Relaxed structures from a DFT study of SiH4 adsorbed on bare monoclinic ZrO2(001)

They can include metastable forms and reference structures, such as a clean host or a free molecule. Learned potentials proposed many of the starting structures, and made any amorphous part.

A slab (H4O64SiZr32), relaxed in r2SCAN+rVV10 with the first 24 atoms held:
101
Lattice="10.2553 0 0 0 10.4642 0 0 0 27" pbc="T T F"
O 4.068 3.734 5
O 9.196 3.734 5
O 4.068 8.966 5
O 9.196 8.966 5
O 1.314 1.067 5.239
O 6.441 1.067 5.239
O 1.314 6.299 5.239
O 6.441 6.299 5.239
Zr 2.827 5.001 5.897
Zr 7.954 5.001 5.897
Zr 2.827 10.233 5.897
Zr 7.954 10.233 5.897
Zr 0.121 2.426 6.085
Zr 5.249 2.426 6.085
Zr 0.121 7.658 6.085
Zr 5.249 7.658 6.085
O 1.55 3.726 6.686
O 6.678 3.726 6.686
O 1.55 8.959 6.686
O 6.678 8.959 6.686
O 3.697 1.302 6.989
O 8.825 1.302 6.989
O 3.697 6.534 6.989
O 8.825 6.534 6.989
O 3.955 3.996 7.593
O 9.08 3.985 7.623
O 3.955 9.214 7.606
O 9.075 9.223 7.615
O 0.944 1.564 7.945
O 6.069 1.575 7.953
O 0.938 6.795 7.977
O 6.057 6.818 7.973
Zr 2.502 2.823 8.484
Zr 7.614 2.839 8.515
Zr 2.493 8.067 8.505
Zr 7.613 8.073 8.511
Zr 4.833 0.221 8.799
Zr 9.929 0.251 8.799
Zr 4.803 5.471 8.814
Zr 9.944 5.454 8.827
O 6.372 4.209 9.337
O 1.208 9.404 9.34
O 1.19 4.108 9.388
O 6.352 9.388 9.376
O 3.301 1.319 9.704
O 8.409 1.331 9.718
O 3.259 6.554 9.748
O 8.403 6.564 9.747
O 3.625 3.897 10.161
O 3.593 9.107 10.229
O 8.76 3.917 10.272
O 8.728 9.144 10.255
O 0.575 1.11 10.607
O 5.707 1.068 10.587
O 0.52 6.259 10.666
O 5.646 6.302 10.666
Zr 2.07 10.215 11.132
Zr 2.075 4.932 11.177
Zr 7.225 5.03 11.169
Zr 7.213 10.265 11.189
Zr 4.454 2.435 11.407
Zr 9.617 2.445 11.503
Zr 4.333 7.59 11.519
Zr 9.532 7.64 11.467
O 6.034 3.63 11.949
O 0.767 8.948 12.011
O 5.794 9.033 12.088
O 0.83 3.726 12.214
O 2.982 1.24 12.31
O 8.138 1.311 12.338
O 2.856 6.4 12.396
O 7.963 6.599 12.402
O 3.358 3.817 12.78
O 3.143 9.12 12.914
O 8.294 4.071 13.026
O 8.236 9.241 12.979
O 5.42 1.503 13.222
O 0.304 1.488 13.284
O 0.118 6.82 13.304
O 5.207 6.77 13.343
Zr 2.023 2.475 13.813
Zr 6.684 8.053 13.843
Zr 4.292 0.039 13.935
Zr 6.754 2.885 13.881
Zr 1.556 8.12 13.932
Zr 9.169 0.298 14.069
Zr 3.848 5.421 14.137
Zr 8.979 5.687 14.151
O 5.492 4.208 14.679
O 0.341 9.449 14.782
O 3.036 1.176 14.933
O 5.647 9.382 14.858
O 7.933 1.573 14.957
O 2.138 4.255 15.002
O 2.81 6.963 14.973
O 7.787 6.852 15.071
H 9.361 4.054 15.388
H 0.634 2.65 15.525
H 0.371 5.729 15.469
Si 0.676 4.198 15.814
H 0.679 4.244 17.286

A slab (H4O64SiZr32), relaxed in r2SCAN+rVV10 with the first 24 atoms held:
101
Lattice="10.2553 0 0 0 10.4642 0 0 0 27" pbc="T T F"
O 4.068 3.734 5
O 9.196 3.734 5
O 4.068 8.966 5
O 9.196 8.966 5
O 1.314 1.067 5.239
O 6.441 1.067 5.239
O 1.314 6.299 5.239
O 6.441 6.299 5.239
Zr 2.827 5.001 5.897
Zr 7.954 5.001 5.897
Zr 2.827 10.233 5.897
Zr 7.954 10.233 5.897
Zr 0.121 2.426 6.085
Zr 5.249 2.426 6.085
Zr 0.121 7.658 6.085
Zr 5.249 7.658 6.085
O 1.55 3.726 6.686
O 6.678 3.726 6.686
O 1.55 8.959 6.686
O 6.678 8.959 6.686
O 3.697 1.302 6.989
O 8.825 1.302 6.989
O 3.697 6.534 6.989
O 8.825 6.534 6.989
O 3.961 3.994 7.583
O 9.085 3.988 7.599
O 3.958 9.216 7.603
O 9.076 9.229 7.621
O 0.928 1.575 7.976
O 6.065 1.57 7.954
O 0.929 6.808 7.983
O 6.058 6.814 7.974
Zr 2.515 2.819 8.485
Zr 7.63 2.823 8.493
Zr 2.495 8.067 8.499
Zr 7.617 8.068 8.512
Zr 4.83 0.22 8.805
Zr 9.932 0.242 8.823
Zr 9.943 5.449 8.818
Zr 4.801 5.465 8.809
O 6.365 4.185 9.324
O 1.221 9.412 9.344
O 1.217 4.138 9.354
O 6.358 9.387 9.372
O 3.29 1.304 9.706
O 8.393 1.308 9.72
O 3.244 6.544 9.739
O 8.387 6.543 9.751
O 3.643 3.887 10.151
O 8.77 3.886 10.198
O 3.596 9.1 10.22
O 8.734 9.107 10.259
O 5.708 1.064 10.602
O 0.535 1.061 10.697
O 0.488 6.237 10.686
O 5.626 6.289 10.665
Zr 2.097 4.953 11.144
Zr 7.228 5.007 11.117
Zr 2.073 10.194 11.14
Zr 7.229 10.255 11.181
Zr 4.499 2.448 11.43
Zr 9.582 2.481 11.517
Zr 4.333 7.6 11.513
Zr 9.506 7.607 11.505
O 6.033 3.659 11.979
O 0.767 8.885 12.004
O 0.881 3.685 12.132
O 5.784 9.051 12.073
O 2.978 1.257 12.307
O 8.15 1.283 12.348
O 2.833 6.437 12.384
O 7.893 6.574 12.409
O 3.352 3.864 12.758
O 8.344 4.039 12.841
O 3.127 9.14 12.92
O 8.231 9.215 12.959
O 5.399 1.573 13.281
O 0.074 6.741 13.399
O 5.17 6.813 13.351
O 0.226 1.66 13.475
Zr 2.029 2.508 13.74
Zr 4.252 0.104 13.95
Zr 1.542 8.073 13.916
Zr 6.631 8.118 13.857
Zr 6.842 2.947 13.951
Zr 9.149 0.277 14.071
Zr 3.874 5.42 14.106
Zr 8.787 5.66 14.124
O 5.452 4.229 14.657
O 0.348 9.426 14.751
O 2.954 1.205 14.931
O 5.574 9.416 14.876
O 7.856 1.435 14.966
O 2.717 6.855 15.004
O 2.153 4.153 15.066
O 7.711 6.934 15.064
H 8.149 4.119 15.233
H 0.1 5.542 15.758
Si 1.196 4.643 16.299
H 0.491 3.46 16.844
H 1.887 5.413 17.345
